Relaxed structures from a DFT study of Ca on Ga's site at the intrinsic stacking fault on (111) in GaN (F-43m)

They can include metastable forms and reference structures, such as a clean host or a free molecule. Learned potentials proposed many of the starting structures, and made any amorphous part.

A guest at one site (CaGa95N96, charge -1), relaxed in r2SCAN:
192
Lattice="9.543 -5.5097 0 0 11.0193 0 0 0 20.7713" pbc="T T T"
Ga 4.773 -2.755 -0.002
Ga 7.956 -2.757 0.004
Ga 0 0 0.003
Ga 3.181 0 0.003
Ga 6.363 -0.001 -0.002
Ga 1.591 2.755 0.003
Ga 4.769 2.753 0.004
Ga 7.952 2.754 -0.002
Ga 0 5.511 -0.002
Ga 3.181 5.511 -0.002
Ga 6.361 5.509 -0.002
Ga 1.591 8.268 0.004
N 4.771 -2.755 1.943
N 7.955 -2.756 1.95
N 0.001 0 1.949
N 3.181 0 1.949
N 6.362 0.001 1.943
N 1.591 2.754 1.949
N 4.769 2.753 1.95
N 7.954 2.755 1.943
N 0 5.509 1.943
N 3.182 5.509 1.943
N 6.363 5.51 1.943
N 1.591 8.267 1.95
Ga 6.361 -3.672 2.594
Ga 1.591 -0.915 2.603
Ga 4.773 -0.919 2.595
Ga 7.951 -0.918 2.594
Ga 0.003 1.835 2.603
Ga 3.178 1.835 2.603
Ga 6.364 1.838 2.594
Ga 1.591 4.592 2.595
Ga 4.774 4.592 2.594
Ga 7.952 4.591 2.595
Ga 0.001 7.344 2.594
Ga 3.181 7.344 2.594
N 6.357 -3.669 4.533
N 1.591 -0.914 4.546
N 4.771 -0.918 4.537
N 7.946 -0.916 4.533
N 0.004 1.834 4.546
N 3.178 1.834 4.546
N 6.368 1.841 4.533
N 1.591 4.591 4.537
N 4.778 4.594 4.533
N 7.953 4.592 4.537
N 0.002 7.339 4.533
N 3.18 7.339 4.533
Ga 7.946 -4.587 5.184
Ga 6.36 -1.835 5.196
Ga 9.536 -1.833 5.184
Ga 1.591 0.918 5.225
Ga 4.779 0.922 5.184
Ga 7.953 0.918 5.193
Ga 3.188 3.677 5.184
Ga 6.365 3.674 5.196
Ga 1.591 6.425 5.196
Ga 4.772 6.428 5.193
Ga 0 9.175 5.184
Ga 3.181 9.175 5.184
N 6.36 -1.835 7.14
N 9.524 -1.823 7.114
N 4.794 0.928 7.114
N 7.953 0.918 7.131
N 9.541 3.649 7.114
N 3.201 3.687 7.114
N 6.365 3.675 7.14
N 1.591 6.425 7.14
N 4.772 6.428 7.131
N 7.931 6.437 7.114
N 3.184 9.159 7.114
N 1.591 0.918 7.183
Ga 7.955 -2.756 7.791
Ga 3.226 -0.026 7.775
Ga 6.368 0.001 7.797
Ga 9.54 0.004 7.797
Ga 7.951 2.75 7.797
Ga 1.591 2.807 7.775
Ga 4.77 2.754 7.791
Ga 3.185 5.514 7.797
Ga 6.357 5.51 7.797
Ga 9.498 5.484 7.775
Ga 1.591 8.267 7.791
Ga 4.774 8.259 7.797
N 3.414 -0.134 9.647
N 1.591 3.023 9.647
N 9.311 5.376 9.647
N 7.964 -2.762 9.74
N 6.412 -0.014 9.74
N 9.53 0.05 9.74
N 4.76 2.748 9.74
N 7.916 2.719 9.74
N 6.313 5.496 9.74
N 3.194 5.559 9.74
N 4.808 8.228 9.74
N 1.591 8.278 9.74
Ca 1.591 0.918 10.337
Ga 3.224 -1.861 10.376
Ga 6.373 -1.843 10.38
Ga 4.814 0.893 10.376
Ga 7.953 0.918 10.4
Ga 9.501 3.649 10.376
Ga 0.001 3.722 10.376
Ga 3.181 3.722 10.376
Ga 6.352 3.667 10.38
Ga 1.591 6.44 10.38
Ga 4.772 6.428 10.4
Ga 7.911 6.403 10.376
N 3.188 -1.838 12.34
N 6.366 -1.839 12.337
N 4.776 0.913 12.34
N 0.002 3.679 12.34
N 3.179 3.679 12.34
N 6.359 3.671 12.337
N 9.537 3.672 12.34
N 1.591 6.432 12.337
N 7.948 6.423 12.34
N 7.953 0.918 12.352
N 4.772 6.428 12.352
N 1.591 0.918 12.571
Ga 4.775 -2.753 12.983
Ga 7.959 -2.759 12.971
Ga 3.183 -0.001 13.02
Ga 6.362 -0.004 12.983
Ga 1.591 2.756 13.02
Ga 4.765 2.751 12.971
Ga 7.949 2.757 12.983
Ga 0.004 5.512 12.983
Ga 3.178 5.512 12.983
Ga 6.362 5.506 12.983
Ga 9.542 5.509 13.02
Ga 1.591 8.272 12.971
N 4.779 -2.756 14.939
N 7.957 -2.758 14.932
N 6.367 -0.005 14.939
N 4.767 2.752 14.932
N 7.946 2.753 14.939
N 0.003 5.516 14.939
N 3.179 5.516 14.939
N 6.358 5.504 14.939
N 1.591 8.27 14.932
N 3.204 -0.013 14.981
N 1.591 2.78 14.981
N 9.521 5.497 14.981
Ga 6.368 -3.677 15.575
Ga 1.591 -0.914 15.585
Ga 4.785 -0.926 15.597
Ga 7.959 -0.921 15.575
Ga 0.004 1.834 15.585
Ga 3.178 1.834 15.585
Ga 6.357 1.833 15.575
Ga 1.591 4.606 15.597
Ga 4.766 4.588 15.575
Ga 7.94 4.584 15.597
Ga 0 7.353 15.575
Ga 3.182 7.353 15.575
N 6.365 -3.676 17.53
N 4.781 -0.923 17.547
N 7.956 -0.92 17.53
N -0.001 1.837 17.541
N 3.182 1.837 17.541
N 6.359 1.834 17.53
N 1.591 4.601 17.547
N 4.768 4.59 17.53
N 7.944 4.586 17.547
N 0 7.35 17.53
N 3.182 7.35 17.53
N 1.591 10.1 17.541
Ga 3.183 -1.835 18.179
Ga 6.37 -1.841 18.179
Ga 1.591 0.918 18.179
Ga 4.771 0.916 18.179
Ga 7.953 0.918 18.17
Ga 0.002 3.674 18.179
Ga 3.179 3.674 18.179
Ga 6.355 3.669 18.179
Ga 9.542 3.674 18.179
Ga 1.591 6.436 18.179
Ga 4.772 6.428 18.17
Ga 7.953 6.426 18.179
N 7.953 -4.592 20.128
N 3.182 -1.836 20.128
N 6.367 -1.839 20.128
N 1.591 0.918 20.13
N 4.772 0.917 20.128
N 7.953 0.918 20.121
N 0.001 3.673 20.128
N 3.181 3.673 20.128
N 6.358 3.67 20.128
N 1.591 6.433 20.128
N 4.772 6.428 20.121
N 0 9.183 20.128

A guest at one site (CaGa95N96, charge -1), relaxed in r2SCAN:
192
Lattice="9.543 -5.5097 0 0 11.0193 0 0 0 20.7713" pbc="T T T"
Ga 6.362 0 0.005
Ga 3.181 5.509 0.005
N 7.952 -2.757 1.938
N 4.759 -2.747 1.934
N 0.001 0 1.939
N 3.18 0.002 1.938
N 1.592 2.753 1.938
N 4.785 2.762 1.934
N 7.955 2.755 1.938
N 0.001 5.494 1.934
N 6.364 5.511 1.938
N 1.589 8.264 1.938
N 6.363 0 1.95
N 3.181 5.51 1.95
Ga 6.35 -3.666 2.576
Ga 1.59 -0.918 2.596
Ga 4.766 -0.915 2.601
Ga 7.953 -0.925 2.601
Ga 0.001 1.835 2.596
Ga 3.194 1.844 2.576
Ga 6.369 1.84 2.601
Ga 1.591 4.585 2.601
Ga 4.778 4.595 2.601
Ga 7.954 4.592 2.596
Ga 0.001 7.331 2.576
Ga 3.176 7.349 2.601
N 6.329 -3.654 4.5
N 1.587 -0.916 4.535
N 4.762 -0.909 4.544
N 7.95 -0.932 4.544
N 0.001 1.831 4.535
N 6.375 1.841 4.544
N 3.215 1.856 4.5
N 1.594 4.578 4.544
N 4.782 4.6 4.544
N 7.957 4.594 4.535
N 0.001 7.308 4.5
N 3.169 7.35 4.544
Ga 7.917 -4.571 5.172
Ga 3.169 -1.83 5.202
Ga 6.349 -1.836 5.195
Ga 1.627 0.939 5.172
Ga 4.779 0.93 5.195
Ga 7.959 0.906 5.195
Ga 0.001 3.659 5.202
Ga 3.195 3.674 5.195
Ga 6.375 3.68 5.202
Ga 1.585 6.416 5.195
Ga 4.765 6.439 5.195
Ga 0.001 9.141 5.172
N 7.747 -4.472 7.052
N 6.325 -1.806 7.141
N 4.817 0.935 7.141
N 7.945 0.871 7.141
N 1.798 1.037 7.052
N 3.219 3.703 7.141
N 1.599 6.38 7.141
N 4.727 6.445 7.141
N 0.001 8.944 7.052
N 3.17 -1.83 7.151
N 0 3.659 7.151
N 6.374 3.68 7.151
Ga 4.759 -2.747 7.791
Ga 7.911 -2.737 7.778
Ca 0.001 0 7.815
Ga 3.218 0.028 7.778
Ga 6.363 0 7.797
Ga 7.959 2.709 7.778
Ga 1.633 2.773 7.778
Ga 4.785 2.762 7.791
Ga 0.001 5.494 7.791
Ga 3.182 5.51 7.797
Ga 6.326 5.537 7.778
Ga 1.585 8.219 7.778
N 4.769 -2.753 9.747
N 7.947 -2.755 9.744
N 3.184 0.005 9.744
N 1.596 2.755 9.744
N 4.775 2.757 9.747
N 7.956 2.75 9.744
N 0 5.506 9.747
N 6.36 5.514 9.744
N 1.588 8.26 9.744
N 6.362 0 9.751
N 3.181 5.51 9.751
N 0 0 10.035
Ga 7.942 -4.585 10.439
Ga 3.174 -1.832 10.381
Ga 6.361 -1.837 10.388
Ga 1.601 0.924 10.439
Ga 4.773 0.919 10.388
Ga 7.954 0.917 10.388
Ga 0 3.665 10.381
Ga 3.183 3.673 10.388
Ga 6.37 3.677 10.381
Ga 1.59 6.427 10.388
Ga 4.771 6.429 10.388
Ga 0 9.17 10.439
N 3.179 -1.835 12.342
N 6.359 -1.834 12.343
N 4.776 0.92 12.343
N 7.952 0.914 12.343
N 0 3.67 12.342
N 3.185 3.676 12.343
N 6.365 3.674 12.342
N 1.592 6.423 12.343
N 4.767 6.429 12.343
N 7.926 -4.576 12.392
N 1.618 0.934 12.392
N 0 9.151 12.392
Ga 4.77 -2.754 12.979
Ga 7.948 -2.746 12.996
Ga 0 0 12.952
Ga 3.192 -0.001 12.996
Ga 6.362 0 12.981
Ga 7.947 2.746 12.996
Ga 1.596 2.764 12.996
Ga 4.774 2.756 12.979
Ga 0 5.507 12.979
Ga 3.181 5.51 12.981
Ga 6.352 5.509 12.996
Ga 1.596 8.256 12.996
N 4.774 -2.756 14.934
N 7.953 -2.748 14.947
N 0 0 14.927
N 3.188 -0.004 14.947
N 6.362 0 14.935
N 1.591 2.762 14.947
N 4.77 2.754 14.934
N 7.947 2.751 14.947
N 0 5.512 14.934
N 3.181 5.509 14.935
N 6.356 5.506 14.947
N 1.597 8.26 14.947
Ga 6.363 -3.674 15.58
Ga 1.588 -0.917 15.575
Ga 4.775 -0.921 15.582
Ga 7.953 -0.914 15.582
Ga 0 1.833 15.575
Ga 3.18 1.836 15.581
Ga 6.358 1.835 15.582
Ga 1.59 4.596 15.582
Ga 4.768 4.588 15.582
Ga 7.956 4.593 15.575
Ga 0 7.347 15.58
Ga 3.186 7.344 15.582
N 6.362 -3.673 17.531
N 1.59 -0.918 17.526
N 4.774 -0.919 17.531
N 7.953 -0.916 17.531
N 0 1.835 17.526
N 3.182 1.837 17.531
N 6.36 1.835 17.531
N 1.591 4.593 17.531
N 4.77 4.59 17.531
N 7.954 4.592 17.526
N 0 7.345 17.531
N 3.183 7.345 17.531
Ga 7.954 -4.592 18.173
Ga 3.18 -1.836 18.17
Ga 6.363 -1.837 18.177
Ga 1.59 0.918 18.173
Ga 4.771 0.917 18.177
Ga 7.952 0.919 18.177
Ga 0 3.671 18.17
Ga 3.18 3.673 18.177
Ga 6.364 3.674 18.17
Ga 1.592 6.429 18.177
Ga 4.772 6.427 18.177
Ga 0 9.184 18.173
N 7.953 -4.592 20.118
N 3.178 -1.835 20.115
N 6.362 -1.836 20.123
N 1.591 0.918 20.118
N 4.773 0.918 20.123
N 7.953 0.917 20.123
N 0 3.669 20.115
N 3.182 3.674 20.123
N 6.365 3.675 20.115
N 1.591 6.427 20.123
N 4.771 6.428 20.123
N 0 9.183 20.118
Ga 4.767 -2.752 20.766
Ga 7.954 -2.756 20.768
Ga 0 0 20.769
Ga 3.181 0 20.768
Ga 1.59 2.754 20.768
Ga 4.777 2.758 20.766
Ga 7.953 2.756 20.768
Ga 0 5.503 20.766
Ga 6.363 5.509 20.768
Ga 1.591 8.265 20.768

A guest at one site (CaGa95N96, charge -1), relaxed in r2SCAN:
192
Lattice="9.543 -5.5097 0 0 11.0193 0 0 0 20.7713" pbc="T T T"
Ga 4.78 -2.76 0.005
Ga 7.955 -2.754 0.005
Ga 0.001 0 0.006
Ga 3.181 -0.002 0.005
Ga 1.589 2.755 0.005
Ga 4.764 2.75 0.005
Ga 7.951 2.756 0.005
Ga 0.001 5.518 0.005
Ga 6.363 5.507 0.005
Ga 1.593 8.266 0.005
N 6.363 0 1.945
N 3.182 5.509 1.945
N 4.777 -2.758 1.954
N 7.954 -2.755 1.955
N 0.001 0 1.956
N 3.181 -0.001 1.955
N 1.59 2.755 1.955
N 4.767 2.752 1.954
N 7.952 2.755 1.955
N 0.001 5.515 1.954
N 6.363 5.509 1.955
N 1.592 8.265 1.955
Ga 6.366 -3.675 2.602
Ga 1.591 -0.918 2.601
Ga 4.774 -0.919 2.594
Ga 7.953 -0.917 2.594
Ga 0.001 1.836 2.601
Ga 3.178 1.834 2.602
Ga 6.361 1.835 2.594
Ga 1.591 4.593 2.594
Ga 4.771 4.59 2.594
Ga 7.953 4.591 2.601
Ga 0.001 7.35 2.602
Ga 3.183 7.345 2.594
N 6.366 -3.675 4.548
N 1.591 -0.918 4.547
N 4.773 -0.918 4.539
N 7.952 -0.918 4.539
N 0.001 1.836 4.547
N 3.179 1.835 4.548
N 6.363 1.835 4.539
N 1.592 4.592 4.539
N 4.771 4.592 4.539
N 7.953 4.591 4.547
N 0.001 7.349 4.548
N 3.182 7.345 4.539
Ga 7.956 -4.593 5.202
Ga 3.184 -1.838 5.188
Ga 6.362 -1.836 5.191
Ga 1.588 0.916 5.202
Ga 4.773 0.918 5.191
Ga 7.953 0.917 5.191
Ga 0.001 3.676 5.188
Ga 3.182 3.674 5.191
Ga 6.36 3.671 5.188
Ga 1.591 6.427 5.191
Ga 4.771 6.428 5.191
Ga 0.001 9.186 5.202
N 7.956 -4.593 7.147
N 3.187 -1.84 7.126
N 6.359 -1.835 7.131
N 1.589 0.917 7.147
N 4.776 0.92 7.131
N 7.953 0.914 7.131
N 0.001 3.679 7.126
N 3.185 3.675 7.131
N 6.358 3.67 7.126
N 1.591 6.424 7.131
N 4.769 6.43 7.131
N 0.001 9.185 7.147
Ga 4.774 -2.756 7.793
Ga 7.953 -2.746 7.782
Ga 0.001 0 7.826
Ga 3.189 -0.005 7.782
Ga 6.363 0 7.792
Ga 1.591 2.763 7.782
Ga 4.77 2.754 7.793
Ga 7.945 2.75 7.782
Ga 0.001 5.512 7.793
Ga 3.182 5.509 7.792
Ga 6.355 5.505 7.782
Ga 1.599 8.26 7.782
N 4.776 -2.757 9.735
N 7.952 -2.731 9.71
N 3.204 -0.011 9.71
N 6.363 0 9.728
N 7.933 2.741 9.71
N 1.593 2.779 9.71
N 4.768 2.752 9.735
N 0.001 5.514 9.735
N 3.182 5.509 9.728
N 6.341 5.499 9.71
N 1.612 8.251 9.71
N 0.001 0 9.782
Ga 7.908 -4.566 10.37
Ga 3.181 -1.837 10.384
Ga 6.361 -1.832 10.392
Ga 1.636 0.944 10.37
Ga 4.777 0.917 10.392
Ga 7.95 0.914 10.392
Ga 0.001 3.673 10.384
Ga 3.183 3.678 10.392
Ga 6.363 3.673 10.384
Ga 1.595 6.424 10.392
Ga 4.767 6.426 10.392
Ga 0.001 9.13 10.37
N 7.721 -4.458 12.243
N 1.823 1.052 12.243
N 0.001 8.915 12.243
N 3.174 -1.832 12.332
N 6.329 -1.801 12.335
N 4.82 0.93 12.335
N 7.939 0.871 12.335
N 0.001 3.664 12.332
N 3.216 3.708 12.335
N 6.37 3.677 12.332
N 1.605 6.38 12.335
N 4.724 6.439 12.335
Ca 0 0 12.936
Ga 4.765 -2.751 12.973
Ga 7.916 -2.729 12.969
Ga 3.223 0.019 12.969
Ga 6.363 0 12.993
Ga 7.949 2.709 12.969
Ga 1.628 2.781 12.969
Ga 4.78 2.759 12.973
Ga 0.001 5.501 12.973
Ga 3.182 5.509 12.993
Ga 6.321 5.528 12.969
Ga 1.595 8.219 12.969
N 4.775 -2.757 14.932
N 7.956 -2.749 14.935
N 3.185 -0.006 14.935
N 6.363 0 14.947
N 1.588 2.76 14.935
N 4.769 2.753 14.932
N 7.947 2.754 14.935
N 0.001 5.513 14.932
N 3.182 5.509 14.947
N 6.359 5.504 14.935
N 1.597 8.264 14.935
N 0.001 0 15.173
Ga 6.369 -3.677 15.571
Ga 1.593 -0.919 15.62
Ga 4.772 -0.922 15.58
Ga 7.956 -0.917 15.58
Ga 0.001 1.838 15.62
Ga 3.175 1.833 15.571
Ga 6.36 1.838 15.58
Ga 1.588 4.592 15.58
Ga 4.773 4.588 15.58
Ga 7.952 4.59 15.62
Ga 3.184 7.348 15.58
Ga 0.001 7.353 15.571
N 6.367 -3.676 17.531
N 4.777 -0.924 17.537
N 7.955 -0.912 17.537
N 3.177 1.834 17.531
N 6.356 1.835 17.537
N 1.589 4.598 17.537
N 4.768 4.586 17.537
N 3.188 7.345 17.537
N 0.001 7.351 17.531
N 1.614 -0.932 17.58
N 0.001 1.863 17.58
N 7.93 4.578 17.58
Ga 7.957 -4.594 18.183
Ga 3.195 -1.845 18.195
Ga 6.369 -1.839 18.172
Ga 1.587 0.916 18.183
Ga 4.767 0.914 18.172
Ga 7.952 0.925 18.172
Ga 0.001 3.688 18.195
Ga 3.175 3.67 18.172
Ga 6.349 3.665 18.195
Ga 1.592 6.434 18.172
Ga 4.777 6.424 18.172
Ga 0.001 9.187 18.183
N 7.952 -4.591 20.139
N 3.191 -1.842 20.145
N 6.366 -1.838 20.127
N 1.592 0.919 20.139
N 4.769 0.916 20.127
N 7.953 0.922 20.127
N 0.001 3.683 20.145
N 3.178 3.671 20.127
N 6.354 3.668 20.145
N 1.592 6.431 20.127
N 4.775 6.425 20.127
N 0.001 9.181 20.139
Ga 6.363 0 20.767
Ga 3.182 5.509 20.767

A guest at one site (CaGa95N96, charge -1), relaxed in r2SCAN:
192
Lattice="9.543 -5.5097 0 0 11.0193 0 0 0 20.7713" pbc="T T T"
Ga 4.766 -2.751 0.003
Ga 0.002 0.001 -0.001
Ga 3.18 0.001 -0.001
Ga 6.357 0.004 0.003
Ga 1.591 2.754 -0.001
Ga 7.959 2.758 0.003
Ga 0 5.504 0.003
Ga 3.182 5.504 0.003
Ga 6.368 5.514 0.003
N 7.919 -2.735 1.903
N 0.004 0.003 1.938
N 3.177 0.003 1.938
N 6.352 0.01 1.946
N 9.54 -0.012 1.946
N 1.591 2.751 1.938
N 4.805 2.775 1.903
N 7.965 2.759 1.946
N 3.184 5.497 1.946
N 6.372 5.519 1.946
N 1.591 8.227 1.903
N 4.759 8.269 1.946
Ga 6.355 -3.661 2.598
Ga 9.507 -3.652 2.576
Ga 4.76 -0.911 2.603
Ga 7.939 -0.917 2.598
Ga 6.369 1.848 2.598
Ga 3.217 1.858 2.576
Ga 1.591 4.579 2.603
Ga 4.785 4.593 2.598
Ga 7.964 4.598 2.603
Ga 0.006 7.335 2.598
Ga 3.175 7.335 2.598
Ga 1.591 10.06 2.576
N 9.337 -3.554 4.456
N 7.918 -0.888 4.545
N 9.535 1.792 4.545
N 6.406 1.853 4.545
N 3.387 1.956 4.456
N 4.807 4.622 4.544
N 3.19 7.302 4.545
N 6.319 7.362 4.545
N 1.591 9.864 4.456
N 4.763 -0.913 4.551
N 1.591 4.582 4.551
N 7.961 4.597 4.551
Ga 7.917 -4.568 5.179
Ga 6.352 -1.83 5.192
Ga 9.506 -1.816 5.179
Ca 1.591 0.919 5.222
Ga 4.808 0.941 5.179
Ga 7.953 0.919 5.199
Ga 3.219 3.694 5.179
Ga 6.373 3.68 5.192
Ga 1.591 6.416 5.192
Ga 4.772 6.429 5.199
Ga 0.001 9.141 5.179
Ga 3.18 9.141 5.179
N 3.185 -1.836 7.148
N 4.773 0.916 7.148
N 0.002 3.677 7.148
N 3.18 3.677 7.148
N 9.54 3.674 7.148
N 7.951 6.426 7.148
N 6.364 -1.837 7.15
N 7.953 0.919 7.155
N 6.36 3.673 7.15
N 1.591 6.431 7.15
N 4.772 6.429 7.155
N 1.591 0.919 7.445
Ga 4.772 -2.754 7.793
Ga 7.958 -2.757 7.792
Ga 3.192 -0.006 7.846
Ga 6.362 0 7.793
Ga 1.591 2.768 7.846
Ga 4.766 2.752 7.792
Ga 7.953 2.756 7.793
Ga 0.001 5.51 7.793
Ga 3.181 5.51 7.793
Ga 6.363 5.51 7.793
Ga 9.532 5.504 7.846
Ga 1.591 8.272 7.792
N 4.775 -2.757 9.748
N 7.954 -2.755 9.75
N 6.366 0 9.748
N 4.77 2.755 9.75
N 7.95 2.753 9.748
N -0.001 5.514 9.748
N 3.182 5.514 9.748
N 6.358 5.509 9.748
N 1.591 8.267 9.75
N 3.209 -0.016 9.798
N 1.591 2.788 9.798
N 9.515 5.494 9.798
Ga 6.363 -1.836 10.387
Ga 9.537 -1.827 10.404
Ga 1.591 0.919 10.358
Ga 4.782 0.92 10.404
Ga 7.953 0.919 10.387
Ga 3.188 3.682 10.404
Ga 6.361 3.673 10.387
Ga 9.539 3.664 10.404
Ga 1.591 6.429 10.387
Ga 4.772 6.429 10.387
Ga 7.942 6.43 10.404
Ga 3.185 9.173 10.404
N 6.36 -1.835 12.341
N 1.591 0.919 12.33
N 7.953 0.919 12.34
N 6.364 3.675 12.341
N 1.591 6.426 12.341
N 4.772 6.428 12.34
N 7.946 -4.587 12.353
N 9.536 -1.833 12.353
N 4.778 0.923 12.353
N 3.188 3.677 12.353
N 0.001 9.176 12.353
N 3.181 9.176 12.353
Ga 4.773 -2.756 12.984
Ga 7.949 -2.752 12.989
Ga 0.003 0.002 12.973
Ga 3.178 0.002 12.973
Ga 6.364 0.001 12.984
Ga 1.591 2.752 12.973
Ga 4.776 2.758 12.989
Ga 7.951 2.754 12.984
Ga -0.001 5.512 12.984
Ga 3.182 5.512 12.984
Ga 6.36 5.51 12.984
Ga 1.591 8.26 12.989
N 4.773 -2.755 14.933
N 7.951 -2.753 14.937
N 0.001 0.001 14.926
N 3.18 0.001 14.926
N 6.364 0 14.933
N 1.591 2.754 14.926
N 4.773 2.756 14.937
N 7.952 2.754 14.933
N 0 5.512 14.933
N 3.182 5.512 14.933
N 6.361 5.51 14.933
N 1.591 8.263 14.937
Ga 6.362 -3.673 15.581
Ga 1.591 -0.916 15.574
Ga 4.77 -0.917 15.572
Ga 7.953 -0.917 15.581
Ga 0.001 1.836 15.574
Ga 3.18 1.836 15.574
Ga 6.363 1.836 15.581
Ga 1.591 4.59 15.572
Ga 4.771 4.593 15.581
Ga 7.955 4.593 15.572
Ga -0.001 7.347 15.581
Ga 3.182 7.347 15.581
N 6.361 -3.672 17.526
N 1.591 -0.917 17.52
N 4.768 -0.916 17.517
N 7.952 -0.917 17.526
N 0.001 1.837 17.52
N 3.181 1.837 17.52
N 6.364 1.837 17.526
N 1.591 4.588 17.517
N 4.773 4.593 17.526
N 7.956 4.594 17.517
N 0 7.345 17.526
N 3.182 7.345 17.526
Ga 7.954 -4.591 18.171
Ga 3.181 -1.835 18.171
Ga 6.356 -1.833 18.169
Ga 1.591 0.919 18.171
Ga 4.771 0.919 18.171
Ga 7.953 0.919 18.18
Ga 0.001 3.673 18.171
Ga 3.18 3.673 18.171
Ga 6.368 3.677 18.169
Ga 1.591 6.422 18.169
Ga 4.772 6.429 18.18
Ga 0.001 9.184 18.171
N 7.954 -4.589 20.112
N 3.179 -1.836 20.112
N 6.349 -1.828 20.108
N 1.591 0.919 20.113
N 4.77 0.921 20.112
N 7.953 0.919 20.125
N -0.001 3.672 20.112
N 3.182 3.672 20.112
N 6.375 3.681 20.108
N 1.591 6.413 20.108
N 4.772 6.429 20.125
N 0.002 9.184 20.112
Ga 7.94 -2.747 20.75
Ga 4.784 2.763 20.75
Ga 1.591 8.25 20.75
